Relaxed structures: P42/nmc ZrO2(001) on P42/nmc HfO2(001)

1 cell of ZrO2(001) on 1 of HfO2(001), with [100] along [100]; the film is strained by −0.9% and −0.9% in the plane and +0.5% along its normal. The learned potential PET-MAD placed the film on the substrate, for up to three pairs of terminations. DFT then relaxed up to 6 Å on each side of the interface, with the rest of the substrate held and the rest of the film rigid, and the same atoms of each slab alone.

The interface (7 Hf, 28 O and 7 Zr atoms), relaxed in r2SCAN+rVV10:
42
Lattice="3.5642 0 0 0 3.5642 0 0 0 50.4" pbc="T T F"
O 1.755 0.008 7.285
Hf 1.76 1.789 8.23
O 3.543 1.791 9.163
O 1.761 0.007 9.895
Hf 3.541 0.001 10.868
O 3.56 1.783 11.866
O 1.784 0 12.464
Hf 1.782 1.782 13.478
O 0 1.782 14.516
O 1.782 0 15.015
Hf 0 0 16.054
O 0 1.782 17.092
O 1.782 0 17.592
Hf 1.782 1.782 18.63
O 0 1.803 19.666
O 1.783 0.021 20.187
Hf 0.001 0.002 21.219
O 0.004 1.786 22.253
O 1.788 0.002 22.779
Hf 1.792 1.785 23.809
O 0.01 1.782 24.841
O 1.792 3.564 25.366
Zr 0.01 3.564 26.411
O 0.01 1.782 27.458
O 1.792 3.563 27.979
Zr 1.794 1.781 29.024
O 0.012 1.783 30.072
O 1.794 0.001 30.59
Zr 0.012 3.563 31.635
O 0.012 1.781 32.686
O 1.794 0 33.201
Zr 1.793 1.781 34.251
O 0.011 1.779 35.301
O 1.793 3.56 35.814
Zr 0.012 3.563 36.863
O 0.013 1.78 37.884
O 1.795 3.564 38.477
Zr 1.788 1.78 39.493
O 0.007 1.794 40.477
O 1.79 0.015 41.193
Zr 0.008 0.017 42.145
O 0.011 1.798 43.106

The strained slab of P42/nmc ZrO2(001) alone (14 O and 7 Zr atoms), relaxed in r2SCAN+rVV10:
21
Lattice="3.5642 0 0 0 3.5642 0 0 0 30.72" pbc="T T F"
O 1.784 3.563 6.508
Zr 0.002 3.562 7.462
O 3.563 1.78 8.414
O 1.783 3.561 9.131
Zr 1.796 1.778 10.119
O 0.013 1.782 11.134
O 1.795 0 11.72
Zr 0.013 3.56 12.746
O 0.014 1.778 13.796
O 1.796 3.562 14.311
Zr 1.794 1.778 15.361
O 0.013 1.777 16.411
O 1.794 3.557 16.924
Zr 0.013 3.56 17.974
O 0.014 1.778 18.994
O 1.796 3.561 19.587
Zr 1.789 1.777 20.604
O 0.009 1.791 21.587
O 1.791 0.013 22.303
Zr 0.009 0.014 23.256
O 0.012 1.796 24.216
